Relaxed point defects in MgB2C2 (Pnnm)

Each is one defect in a periodic cell, named by the atoms that it adds and removes. Nearby atoms may have rearranged, and its site needn't be the most stable one. Unless it was free, the lattice is the bulk crystal's, which may come from another functional.

One C vacancy (B40C39Mg20, charge +2), loosely relaxed in r2SCAN:
99
Lattice="-9.233 0 -2.7656 4.6165 7.2033 -5.5313 4.6165 -7.2033 -5.5313" pbc="T T T"
C -0.992 -1.567 -12.443
C 1.312 -2.008 -11.059
B -1.759 -1.653 -11.078
B 2.843 -1.651 -11.063
Mg 0.029 0.022 -11.08
Mg 4.617 0.007 -11.073
B 1.778 1.66 -11.063
C -1.315 2.022 -11.061
Mg -2.284 -3.624 -9.692
B 5.146 -1.962 -9.707
B 0.552 -1.948 -9.677
C -1.011 -1.617 -9.676
C 3.629 -1.592 -9.679
C 1 1.576 -9.68
C 5.612 1.563 -9.681
B -0.534 1.949 -9.68
B 4.086 1.958 -9.682
Mg -2.323 3.581 -9.67
Mg 2.32 3.582 -9.658
B -2.842 -5.534 -8.298
C -1.309 -5.159 -8.297
C 1.318 -1.999 -8.292
C 5.953 -2.036 -8.311
B -1.652 -1.692 -8.297
B 2.848 -1.658 -8.317
Mg -4.611 0.02 -8.295
Mg 0.028 0.04 -8.3
Mg 4.593 0.054 -8.318
B -2.837 1.633 -8.297
B 1.778 1.65 -8.294
B 6.395 1.632 -8.295
C -1.312 2.018 -8.297
C 3.306 2.028 -8.296
C -3.301 5.175 -8.298
C 1.32 5.176 -8.296
B -1.777 5.553 -8.289
B 5.057 -1.982 -7.114
C -3.62 -5.608 -6.916
C 0.995 -5.636 -6.913
B -5.154 -5.243 -6.915
B -0.531 -5.246 -6.914
B 4.079 -5.236 -6.916
Mg 2.27 -3.651 -6.915
Mg -2.29 -3.627 -6.901
B 0.548 -1.945 -6.92
C -5.596 -1.599 -6.932
C -1.01 -1.615 -6.915
C 3.635 -1.601 -6.896
C -3.618 1.556 -6.914
C 0.997 1.571 -6.912
C 5.613 1.554 -6.914
B -5.146 1.947 -6.917
B -0.535 1.949 -6.914
B 4.085 1.945 -6.913
Mg -2.304 3.595 -6.92
Mg 2.312 3.598 -6.916
B 0.535 5.249 -6.913
B -4.079 5.259 -6.915
B 5.15 5.259 -6.911
C -0.992 5.621 -6.911
C 3.623 5.632 -6.918
B -4.175 -1.975 -6.713
Mg 4.618 -7.187 -5.536
B 1.777 -5.567 -5.531
C -1.31 -5.163 -5.53
C 3.301 -5.17 -5.531
C -3.282 -2.04 -5.514
C 1.319 -2.01 -5.537
B -6.395 -1.658 -5.513
B -1.763 -1.652 -5.517
B 2.834 -1.674 -5.531
Mg 0.005 0.034 -5.517
Mg -4.644 0.055 -5.503
B -2.841 1.641 -5.532
B 1.774 1.648 -5.531
C -5.926 2.036 -5.533
C -1.315 2.024 -5.531
C 3.308 2.015 -5.532
C 1.322 5.175 -5.534
B 2.846 5.558 -5.535
C -0.988 -1.565 -4.154
Mg -2.313 3.58 -4.16
Mg 2.328 3.582 -4.172
Mg 2.262 -3.647 -4.14
B -4.097 -1.96 -4.117
B 0.542 -1.931 -4.148
C -5.611 -1.583 -4.148
C -3.619 1.57 -4.146
C 0.996 1.583 -4.148
B -5.145 1.962 -4.145
B -0.534 1.962 -4.148
C 1.319 -2.016 -2.77
B -1.771 -1.645 -2.766
Mg -4.616 0.004 -2.756
Mg -0.01 0.022 -2.758
B -2.843 1.643 -2.766
B 1.774 1.661 -2.768
C -1.318 2.04 -2.767
C 0.994 1.605 -1.385

One C vacancy (B40C39Mg20, charge +1, atomic moments summing to 0.4 μB), loosely relaxed in r2SCAN:
99
Lattice="-9.233 0 -2.7656 4.6165 7.2033 -5.5313 4.6165 -7.2033 -5.5313" pbc="T T T"
C -0.985 -1.581 -12.452
C 1.306 -2.003 -11.054
B -1.756 -1.649 -11.08
B 2.84 -1.647 -11.06
Mg 0.007 0.016 -11.074
Mg 4.623 0.001 -11.069
B 1.774 1.654 -11.064
C -1.314 2.033 -11.063
Mg -2.267 -3.614 -9.677
B 0.524 -1.951 -9.67
B 5.147 -1.959 -9.696
C -1.035 -1.612 -9.677
C 3.626 -1.591 -9.676
C 0.993 1.575 -9.682
C 5.612 1.568 -9.681
B 4.082 1.947 -9.679
B -0.535 1.957 -9.681
Mg -2.318 3.591 -9.675
Mg 2.329 3.586 -9.665
B -2.844 -5.55 -8.297
C -1.309 -5.188 -8.297
C 1.308 -2 -8.29
C 5.958 -2.017 -8.307
B 2.844 -1.665 -8.308
B -1.784 -1.634 -8.298
Mg -4.523 -0.02 -8.297
Mg -0.031 0.024 -8.299
Mg 4.604 0.04 -8.308
B 1.769 1.641 -8.297
B 6.393 1.645 -8.296
B -2.837 1.653 -8.296
C -1.313 2.038 -8.296
C 3.3 2.015 -8.294
C -3.295 5.18 -8.299
C 1.321 5.174 -8.295
B -1.773 5.556 -8.294
B 5.097 -1.96 -7.069
C -3.622 -5.621 -6.916
C 0.996 -5.636 -6.914
B -0.532 -5.26 -6.913
B -5.153 -5.244 -6.915
B 4.08 -5.242 -6.914
Mg -2.266 -3.615 -6.917
Mg 2.277 -3.632 -6.911
B 0.52 -1.945 -6.921
C -5.592 -1.626 -6.941
C -1.037 -1.609 -6.917
C 3.641 -1.628 -6.893
C -3.618 1.58 -6.912
C 0.992 1.571 -6.913
C 5.615 1.577 -6.915
B -5.15 1.94 -6.92
B 4.083 1.94 -6.91
B -0.534 1.959 -6.914
Mg -2.305 3.606 -6.916
Mg 2.312 3.591 -6.914
B 0.536 5.247 -6.91
B -4.075 5.259 -6.915
B 5.162 5.259 -6.916
C -0.99 5.623 -6.912
C 3.632 5.619 -6.917
B -4.14 -1.961 -6.759
Mg 4.618 -7.195 -5.534
B 1.777 -5.563 -5.531
C -1.312 -5.175 -5.53
C 3.301 -5.172 -5.531
C -3.277 -2.021 -5.523
C 1.308 -1.99 -5.538
B -6.381 -1.664 -5.519
B 2.837 -1.672 -5.536
B -1.759 -1.648 -5.514
Mg -4.622 0.04 -5.517
Mg -0.004 0.024 -5.521
B 1.772 1.646 -5.53
B -2.84 1.653 -5.532
C -5.929 2.022 -5.533
C -1.314 2.04 -5.53
C 3.302 2.012 -5.533
C 1.323 5.173 -5.53
B 2.852 5.549 -5.536
Mg -2.321 3.59 -4.154
Mg 2.332 3.586 -4.165
Mg 2.277 -3.63 -4.147
B -4.086 -1.958 -4.128
B 0.541 -1.933 -4.15
C -5.599 -1.579 -4.149
C -0.986 -1.579 -4.143
C -3.619 1.573 -4.147
C 0.993 1.584 -4.146
B -5.148 1.946 -4.147
B -0.535 1.963 -4.148
C 1.33 -2.012 -2.774
B -1.768 -1.654 -2.762
Mg -4.608 0 -2.758
Mg -0.005 0.014 -2.76
B -2.841 1.647 -2.766
B 1.771 1.655 -2.765
C -1.316 2.038 -2.765
C 0.993 1.583 -1.381

One Mg vacancy (B40C40Mg19, charge -2), loosely relaxed in r2SCAN:
99
Lattice="-9.233 0 -2.7656 4.6165 7.2033 -5.5313 4.6165 -7.2033 -5.5313" pbc="T T T"
C -0.963 -1.701 -12.455
Mg 0.007 -0.002 -11.323
C 1.339 -2.029 -11.071
B -1.733 -1.7 -11.083
B 2.862 -1.658 -11.066
Mg 4.651 -0.001 -11.071
B 1.746 1.702 -11.082
C -1.334 2.02 -11.072
Mg -2.321 -3.609 -9.681
B 0.555 -1.933 -9.696
B 5.18 -1.936 -9.683
C -0.975 -1.602 -9.691
C 3.646 -1.578 -9.685
C 0.981 1.599 -9.694
C 5.599 1.578 -9.688
B -0.55 1.921 -9.698
B 4.069 1.938 -9.685
Mg -2.297 3.587 -9.682
B -2.903 -5.522 -8.298
C -1.338 -5.197 -8.303
C -3.285 -1.998 -8.303
C 1.335 -1.999 -8.302
C 5.95 -2.009 -8.296
B -1.75 -1.656 -8.304
B 2.864 -1.645 -8.305
Mg 0.002 -0.001 -8.349
Mg 4.635 -0.004 -8.312
B -2.856 1.635 -8.305
B 1.752 1.653 -8.304
B 6.377 1.652 -8.308
C -1.327 1.978 -8.305
C 3.285 2.003 -8.302
C -3.263 5.069 -8.302
C 1.328 5.18 -8.304
B -1.769 5.52 -8.295
C 0.979 -5.618 -6.918
C -3.649 -5.5 -6.917
B -0.555 -5.264 -6.922
B -5.175 -5.216 -6.949
B 4.062 -5.213 -6.892
Mg -2.318 -3.605 -6.923
Mg 2.302 -3.585 -6.914
B -4.06 -1.928 -6.918
B 0.557 -1.914 -6.914
B 5.17 -1.931 -6.921
C -5.592 -1.565 -6.919
C -0.974 -1.576 -6.917
C 3.64 -1.563 -6.921
C -3.635 1.565 -6.922
C 0.976 1.578 -6.916
C 5.598 1.566 -6.921
B -5.166 1.932 -6.917
B -0.555 1.918 -6.916
B 4.067 1.929 -6.921
Mg -2.298 3.587 -6.923
Mg 2.32 3.606 -6.913
B -4.054 5.212 -6.947
B 5.176 5.216 -6.89
B 0.558 5.263 -6.917
C 3.649 5.5 -6.915
C -0.975 5.621 -6.913
B 1.778 -5.523 -5.539
C -1.323 -5.179 -5.533
C 3.27 -5.066 -5.539
C -3.285 -2.003 -5.533
C 1.335 -1.976 -5.529
B -6.372 -1.652 -5.533
B -1.752 -1.654 -5.529
B 2.863 -1.633 -5.536
Mg -4.629 0.004 -5.528
Mg 0.001 0.002 -5.484
Mg 4.62 0 -5.538
B -2.865 1.644 -5.536
B 1.755 1.655 -5.53
C -5.943 2.01 -5.539
C -1.336 2 -5.53
C 3.289 1.998 -5.537
C 1.339 5.198 -5.535
B 2.902 5.532 -5.535
Mg -2.306 -3.601 -4.151
Mg 2.301 -3.586 -4.156
C -5.598 -1.577 -4.151
C -3.639 1.579 -4.152
B -5.173 1.936 -4.152
Mg 2.325 3.609 -4.157
B -4.067 -1.934 -4.148
B 0.553 -1.924 -4.138
C -0.977 -1.598 -4.141
C 0.977 1.602 -4.144
B -0.553 1.934 -4.137
Mg -2.307 3.602 -4.149
C 1.339 -2.018 -2.764
B -1.741 -1.7 -2.752
Mg -4.646 0.002 -2.763
B -2.862 1.655 -2.767
B 1.74 1.702 -2.755
C -1.34 2.028 -2.764
Mg -0.002 0.003 -2.512
C 0.972 1.7 -1.383

One B vacancy (B39C40Mg20, charge -3), relaxed in r2SCAN:
99
Lattice="-9.233 0 -2.7656 4.6165 7.2033 -5.5313 4.6165 -7.2033 -5.5313" pbc="T T T"
C -0.993 -1.726 -12.438
Mg -0.144 -0.009 -11.221
C 1.324 -2.008 -11.07
B -1.765 -1.758 -11.058
B 2.851 -1.649 -11.059
Mg 4.627 0.021 -11.069
B 1.697 1.629 -10.977
C -1.373 2.103 -11.033
Mg 2.26 -3.596 -9.683
B 5.157 -1.96 -9.681
B 0.534 -1.924 -9.689
C -0.995 -1.596 -9.687
C 3.628 -1.582 -9.679
C 5.598 1.569 -9.67
B 4.057 1.92 -9.68
B -0.582 1.979 -9.661
Mg -2.348 3.619 -9.681
Mg 2.309 3.567 -9.708
Mg -2.506 -3.847 -9.613
C 0.944 1.62 -9.611
Mg -2.807 -6.513 -8.301
C -1.168 -4.952 -8.3
C 5.922 -2.055 -8.291
C -3.306 -2.033 -8.3
C 1.317 -1.985 -8.298
B -1.768 -1.706 -8.304
B 2.845 -1.642 -8.298
Mg -4.612 -0.02 -8.298
Mg -0.045 0.007 -8.332
Mg 4.643 -0.016 -8.303
B -2.886 1.661 -8.293
B 1.73 1.659 -8.275
B 6.357 1.681 -8.282
C -1.363 2.038 -8.286
C 3.273 1.983 -8.288
C -3.273 5.222 -8.299
C 1.313 5.155 -8.301
B -1.741 5.536 -8.298
Mg -2.513 -3.854 -6.99
C 1.02 -5.667 -6.911
B -5.176 -5.224 -6.897
B -0.511 -5.218 -6.929
B 4.062 -5.217 -6.928
Mg 2.298 -3.603 -6.912
B -4.073 -1.95 -6.918
B 5.153 -1.957 -6.915
B 0.531 -1.916 -6.915
C -5.604 -1.575 -6.916
C -0.998 -1.57 -6.922
C 3.624 -1.576 -6.916
C -3.654 1.57 -6.923
C 0.949 1.591 -6.92
C 5.577 1.563 -6.905
B -5.194 1.911 -6.919
B 4.045 1.908 -6.911
B -0.576 1.955 -6.918
Mg -2.342 3.605 -6.911
Mg 2.316 3.585 -6.91
B 0.547 5.245 -6.906
B -4.079 5.263 -6.931
B 5.156 5.28 -6.901
C 3.625 5.493 -6.917
C -0.98 5.624 -6.913
C -3.735 -5.65 -6.718
B 1.725 1.645 -5.563
C -5.961 1.984 -5.553
B 1.798 -5.548 -5.525
C -1.336 -5.214 -5.516
C 3.285 -5.097 -5.529
C -3.299 -2.047 -5.542
C 1.316 -1.974 -5.531
B -1.767 -1.7 -5.549
B -6.386 -1.642 -5.537
B 2.846 -1.64 -5.533
Mg -4.651 0.017 -5.526
Mg -0.047 0.003 -5.51
B -2.87 1.632 -5.545
C -1.356 2.034 -5.548
C 3.263 1.974 -5.54
C 1.323 5.174 -5.531
B 2.885 5.495 -5.526
Mg 2.312 -3.597 -4.156
B -4.068 -1.96 -4.158
C -5.594 -1.572 -4.156
C -3.616 1.511 -4.168
C 0.948 1.588 -4.22
B -0.57 1.975 -4.174
B 0.543 -1.924 -4.143
C -0.995 -1.624 -4.148
B -5.145 1.975 -4.141
Mg 2.308 3.574 -4.131
B 1.694 1.629 -2.85
C 1.323 -1.987 -2.763
B -1.757 -1.738 -2.758
Mg -4.452 -0.02 -2.764
B -2.84 1.667 -2.781
C -1.354 2.11 -2.799
Mg -0.122 0.005 -2.615
C 0.884 1.573 -1.577

One B vacancy (B39C40Mg20, charge -2, atomic moments summing to 0.7 μB), loosely relaxed in r2SCAN:
99
Lattice="-9.233 0 -2.7656 4.6165 7.2033 -5.5313 4.6165 -7.2033 -5.5313" pbc="T T T"
C -1 -1.715 -12.44
Mg -0.157 -0.004 -11.219
C 1.319 -2.007 -11.072
B -1.773 -1.748 -11.061
B 2.846 -1.649 -11.061
Mg 4.638 0.003 -11.066
B 1.715 1.628 -11.022
C -1.377 2.089 -11.041
Mg 2.272 -3.596 -9.679
B 5.153 -1.966 -9.68
B 0.53 -1.928 -9.691
C -1.001 -1.601 -9.687
C 3.624 -1.585 -9.682
C 5.59 1.575 -9.671
B 4.051 1.912 -9.69
B -0.575 1.972 -9.672
Mg -2.349 3.621 -9.681
Mg -2.428 -3.763 -9.623
C 0.947 1.599 -9.64
Mg -2.801 -6.593 -8.295
C -1.193 -4.986 -8.312
C 5.916 -2.059 -8.29
C -3.311 -2.031 -8.301
C 1.312 -1.996 -8.301
B -1.775 -1.695 -8.303
B 2.841 -1.644 -8.3
Mg -4.609 -0.022 -8.302
Mg -0.043 0.003 -8.332
Mg 4.633 -0.02 -8.301
B 1.735 1.646 -8.286
B -2.874 1.661 -8.298
B 6.351 1.675 -8.285
C -1.352 2.043 -8.29
C 3.271 1.979 -8.299
C 1.308 5.139 -8.303
C -3.277 5.243 -8.298
B -1.741 5.537 -8.298
Mg -2.479 -3.808 -6.996
C 1.016 -5.675 -6.908
B -5.192 -5.215 -6.908
B -0.517 -5.242 -6.941
B 4.043 -5.205 -6.89
Mg 2.272 -3.588 -6.914
B -4.082 -1.952 -6.921
B 5.145 -1.957 -6.914
B 0.524 -1.917 -6.917
C -5.611 -1.571 -6.915
C -1.004 -1.573 -6.921
C 3.616 -1.578 -6.917
C -3.644 1.571 -6.923
C 0.959 1.587 -6.911
C 5.573 1.571 -6.905
B -5.182 1.907 -6.913
B 4.042 1.91 -6.915
B -0.562 1.958 -6.917
Mg -2.34 3.608 -6.911
Mg 2.311 3.579 -6.911
B 0.546 5.235 -6.906
B -4.086 5.275 -6.929
B 5.148 5.289 -6.9
C 3.616 5.499 -6.918
C -0.98 5.623 -6.913
C -3.754 -5.622 -6.759
B 1.783 -5.541 -5.522
C -1.339 -5.228 -5.536
C 3.262 -5.064 -5.521
C -3.304 -2.052 -5.545
C 1.31 -1.974 -5.532
B -1.774 -1.695 -5.547
B -6.39 -1.636 -5.536
B 2.841 -1.634 -5.533
Mg -4.623 0.002 -5.526
Mg -0.044 0.001 -5.509
B -2.853 1.632 -5.545
B 1.74 1.642 -5.541
C -5.943 1.977 -5.535
C -1.339 2.038 -5.54
C 3.272 1.973 -5.532
C 1.32 5.166 -5.531
B 2.877 5.507 -5.528
Mg -2.31 -3.636 -4.184
B -4.072 -1.969 -4.161
C -5.596 -1.572 -4.155
C -3.598 1.512 -4.165
C 0.955 1.587 -4.18
B -0.559 1.967 -4.156
Mg 2.289 -3.58 -4.149
B 0.537 -1.918 -4.142
C -1.001 -1.622 -4.15
B -5.124 1.958 -4.134
Mg 2.317 3.585 -4.136
C 1.317 -1.977 -2.76
B -1.765 -1.741 -2.761
Mg -4.436 -0.038 -2.767
B -2.838 1.649 -2.769
B 1.743 1.646 -2.808
C -1.344 2.072 -2.781
Mg -0.142 -0.005 -2.618
C 0.863 1.621 -1.56

One interstitial C atom (B40C41Mg20, charge +2), loosely relaxed in r2SCAN:
101
Lattice="-9.233 0 -2.7656 4.6165 7.2033 -5.5313 4.6165 -7.2033 -5.5313" pbc="T T T"
C -1.009 -1.595 -12.436
C 1.312 -2.027 -11.064
B -1.782 -1.648 -11.064
B 2.839 -1.646 -11.069
Mg 0.014 0.012 -11.075
Mg 4.617 0.004 -11.069
B 1.792 1.639 -11.063
C -1.295 2.02 -11.063
Mg -2.237 -3.674 -9.721
B 0.549 -1.97 -9.687
B 5.14 -1.944 -9.691
C -0.978 -1.559 -9.684
C 3.613 -1.569 -9.682
C 1.02 1.588 -9.681
C 5.626 1.566 -9.678
B -0.519 1.955 -9.678
B 4.102 1.967 -9.684
Mg -2.298 3.598 -9.68
Mg 2.313 3.597 -9.669
B -2.834 -5.573 -8.302
C -1.295 -5.163 -8.298
C -3.787 -2.792 -8.325
C 1.307 -2.025 -8.303
C 5.915 -2.038 -8.289
C -3.154 -1.647 -8.257
B 2.817 -1.624 -8.32
B -1.609 -1.444 -8.294
Mg 4.628 0.044 -8.306
Mg 0.175 0.053 -8.3
B 6.408 1.646 -8.294
B -2.828 1.659 -8.299
B 1.804 1.688 -8.298
C -1.298 2.024 -8.299
C 3.327 2.061 -8.301
C -3.313 5.176 -8.297
C 1.307 5.195 -8.307
B -1.785 5.555 -8.295
Mg -4.607 7.187 -8.3
B 5.006 -2.016 -7.039
C -3.602 -5.659 -6.913
C 1.012 -5.644 -6.918
B -5.136 -5.268 -6.916
B -0.507 -5.253 -6.915
B 4.098 -5.274 -6.914
Mg -2.252 -3.679 -6.88
Mg 2.288 -3.662 -6.917
B 0.552 -1.97 -6.917
C -5.667 -1.528 -6.91
C -0.965 -1.543 -6.91
C 3.567 -1.528 -6.924
C -3.609 1.598 -6.915
C 1.018 1.592 -6.915
C 5.623 1.594 -6.916
B -5.133 1.991 -6.909
B -0.521 1.959 -6.921
B 4.101 2 -6.922
Mg -2.299 3.6 -6.921
Mg 2.307 3.619 -6.915
B -4.089 5.242 -6.912
B 5.135 5.232 -6.908
B 0.523 5.252 -6.918
C -1.002 5.628 -6.919
C 3.61 5.615 -6.912
B -4.212 -1.977 -6.811
B 1.79 -5.582 -5.531
C -1.292 -5.178 -5.532
C 3.315 -5.205 -5.532
C 1.301 -2.05 -5.533
C -3.307 -2.027 -5.547
B -6.434 -1.624 -5.514
B -1.772 -1.635 -5.533
B 2.795 -1.633 -5.531
Mg -4.614 0.048 -5.523
Mg -0.006 0.041 -5.522
Mg 4.512 0.15 -5.535
B -2.827 1.654 -5.535
B 1.786 1.663 -5.533
C -5.913 2.029 -5.533
C -1.298 2.025 -5.535
C 3.314 2.057 -5.532
C 1.301 5.184 -5.533
B 2.83 5.549 -5.527
C -5.625 -1.568 -4.155
C -1.005 -1.579 -4.159
C 1.011 1.572 -4.15
B -0.518 1.955 -4.151
Mg -2.281 3.589 -4.156
Mg 2.296 3.591 -4.163
Mg 2.27 -3.657 -4.145
B 0.519 -1.967 -4.144
B -4.097 -1.936 -4.145
C -3.603 1.575 -4.149
B -5.125 1.955 -4.148
C 1.294 -2.036 -2.766
B -1.781 -1.645 -2.764
Mg -4.603 -0.002 -2.763
Mg 0.002 -0.005 -2.76
B -2.824 1.637 -2.771
B 1.787 1.629 -2.768
C -1.296 2.025 -2.767
C 1.011 1.53 -1.39

One interstitial C atom (B40C41Mg20, charge -2), loosely relaxed in r2SCAN:
101
Lattice="-9.233 0 -2.7656 4.6165 7.2033 -5.5313 4.6165 -7.2033 -5.5313" pbc="T T T"
C -0.987 -1.691 -12.466
C 1.067 1.02 -12.454
B 1.706 1.756 -11.17
C 1.323 -2.09 -11.079
B -1.759 -1.705 -11.08
B 2.842 -1.69 -11.076
Mg -0.047 -0.039 -11.076
Mg 4.561 0.012 -11.078
C -1.354 1.968 -11.061
B 0.548 -1.972 -9.7
B 5.16 -1.949 -9.696
C -0.972 -1.589 -9.706
C 3.625 -1.608 -9.694
C 5.588 1.55 -9.695
C 0.952 1.64 -9.703
B -0.573 1.945 -9.687
B 4.063 1.949 -9.713
Mg -2.325 3.565 -9.702
Mg -2.408 -3.641 -9.616
C -1.304 -5.183 -8.308
C 1.325 -2.044 -8.31
C 5.937 -2.013 -8.308
C -3.273 -1.892 -8.315
B 2.854 -1.683 -8.309
B -1.755 -1.587 -8.33
Mg 0.036 0.013 -8.329
Mg 4.582 0.014 -8.32
B -2.881 1.644 -8.306
B 6.373 1.613 -8.308
B 1.737 1.682 -8.338
C -1.353 1.995 -8.303
C 3.275 2.033 -8.318
C -3.291 5.12 -8.315
C 1.322 5.205 -8.315
B -1.77 5.512 -8.319
B -2.912 -5.458 -8.218
C 0.989 -5.666 -6.938
B -0.533 -5.28 -6.931
B 4.047 -5.274 -6.936
B -5.133 -5.203 -6.929
C -3.701 -4.654 -6.935
Mg 2.283 -3.649 -6.926
Mg -2.028 -3.474 -6.928
B -4.045 -1.9 -6.928
B 0.554 -1.937 -6.929
B 5.173 -1.898 -6.923
C -5.595 -1.593 -6.93
C 3.63 -1.592 -6.929
C -0.964 -1.518 -6.929
C -3.656 1.588 -6.925
C 0.967 1.586 -6.932
C 5.576 1.575 -6.925
B -5.186 1.944 -6.916
B -0.568 1.927 -6.929
B 4.048 1.947 -6.935
Mg -2.313 3.571 -6.93
Mg 2.297 3.593 -6.95
B -4.075 5.189 -6.932
B 5.166 5.221 -6.927
B 0.536 5.258 -6.932
C -0.999 5.591 -6.93
C 3.634 5.564 -6.931
B 1.769 -5.618 -5.552
C -1.3 -5.17 -5.554
C 3.269 -5.246 -5.561
B -6.375 -1.681 -5.551
C 1.314 5.173 -5.552
Mg 4.575 7.153 -5.554
C 1.329 -2.032 -5.546
C -3.275 -1.887 -5.544
B 2.861 -1.679 -5.544
B -1.756 -1.582 -5.525
Mg -4.651 0.016 -5.539
Mg 0.019 0.002 -5.541
Mg 4.593 0.013 -5.547
B -2.873 1.643 -5.545
B 1.747 1.656 -5.547
C -5.963 2.016 -5.539
C -1.34 1.992 -5.547
C 3.271 2.016 -5.543
B 2.852 5.488 -5.545
Mg 2.326 -3.651 -4.165
Mg -2.39 -3.624 -4.238
B 0.555 -1.954 -4.161
B -4.059 -1.896 -4.168
C -5.606 -1.595 -4.167
C -0.968 -1.57 -4.153
C -3.644 1.581 -4.169
C 0.967 1.573 -4.158
B -0.563 1.928 -4.166
Mg -2.33 3.566 -4.157
B -5.18 1.942 -4.147
Mg 2.294 3.583 -4.147
C 1.328 -2.041 -2.783
B -1.76 -1.667 -2.783
Mg -4.672 0.014 -2.78
Mg 0.013 -0.01 -2.761
B -2.862 1.617 -2.79
B 1.733 1.665 -2.752
C -1.341 1.999 -2.792
C 0.953 1.612 -1.386

One interstitial C atom (B40C41Mg20, charge +1, atomic moments summing to 0.6 μB), loosely relaxed in r2SCAN:
101
Lattice="-9.233 0 -2.7656 4.6165 7.2033 -5.5313 4.6165 -7.2033 -5.5313" pbc="T T T"
C -1.001 -1.604 -12.442
C 1.322 -2.037 -11.067
B -1.772 -1.658 -11.064
B 2.845 -1.654 -11.069
Mg 0.006 -0.001 -11.072
Mg 4.621 0.002 -11.062
B 1.785 1.629 -11.063
C -1.298 2.022 -11.062
Mg -2.253 -3.678 -9.696
B 0.553 -1.967 -9.692
B 5.149 -1.938 -9.681
C -0.966 -1.568 -9.689
C 3.621 -1.571 -9.679
C 1.013 1.581 -9.679
C 5.622 1.576 -9.678
B -0.524 1.944 -9.678
B 4.095 1.96 -9.682
Mg -2.297 3.603 -9.682
B -2.837 -5.599 -8.299
C -1.302 -5.212 -8.294
C -3.672 -2.74 -8.325
C 1.316 -2.033 -8.302
C 5.928 -2.031 -8.284
B 2.829 -1.634 -8.313
B -1.651 -1.433 -8.318
Mg 0.173 0.03 -8.298
Mg 4.657 0.027 -8.29
B -2.837 1.673 -8.296
B 1.796 1.685 -8.296
B 6.402 1.663 -8.294
C -1.302 2.018 -8.298
C 3.317 2.058 -8.301
C -3.309 5.174 -8.301
C 1.305 5.179 -8.308
B -1.781 5.555 -8.302
C -3.19 -1.445 -8.197
B 5.05 -2.021 -6.983
C -3.61 -5.678 -6.911
C 1.009 -5.642 -6.912
B -5.137 -5.277 -6.916
B -0.519 -5.279 -6.915
B 4.098 -5.282 -6.915
Mg -2.279 -3.677 -6.9
Mg 2.292 -3.651 -6.914
B 0.539 -1.971 -6.924
B -4.162 -1.916 -6.907
C 3.584 -1.554 -6.917
C -5.677 -1.523 -6.913
C -0.973 -1.544 -6.919
C -3.619 1.631 -6.911
C 1.012 1.589 -6.913
C 5.617 1.617 -6.913
B -0.527 1.947 -6.918
B -5.139 2.004 -6.901
B 4.096 2.004 -6.923
Mg -2.293 3.603 -6.919
Mg 2.301 3.617 -6.916
B -4.081 5.24 -6.917
B 5.136 5.238 -6.913
B 0.526 5.256 -6.918
C -0.998 5.626 -6.92
C 3.609 5.613 -6.917
C -3.311 -2.012 -5.559
B 1.789 -5.57 -5.528
C -1.302 -5.189 -5.532
C 3.316 -5.198 -5.531
C 1.295 -2.052 -5.538
B -6.428 -1.637 -5.529
B -1.784 -1.632 -5.541
B 2.799 -1.644 -5.529
Mg -4.613 0.027 -5.537
Mg -0.001 0.02 -5.525
Mg 4.482 0.148 -5.509
B -2.835 1.663 -5.535
B 1.784 1.666 -5.532
C -5.923 2.031 -5.526
C -1.301 2.02 -5.531
C 3.308 2.072 -5.53
C 1.307 5.186 -5.53
B 2.836 5.542 -5.531
Mg 4.62 7.18 -5.536
Mg -2.308 -3.603 -4.151
B 0.518 -1.968 -4.151
B -4.093 -1.945 -4.163
C -5.622 -1.575 -4.159
C -1.006 -1.587 -4.161
C 1.007 1.569 -4.151
Mg -2.283 3.589 -4.151
Mg 2.29 3.595 -4.155
Mg 2.315 -3.623 -4.146
C -3.608 1.575 -4.149
B -5.135 1.933 -4.144
B -0.522 1.942 -4.148
C 1.291 -2.041 -2.768
B -1.784 -1.656 -2.772
Mg -4.606 -0.01 -2.768
Mg 0.005 -0.016 -2.764
B -2.831 1.637 -2.766
B 1.782 1.626 -2.766
C -1.302 2.02 -2.765
C 1.006 1.515 -1.388
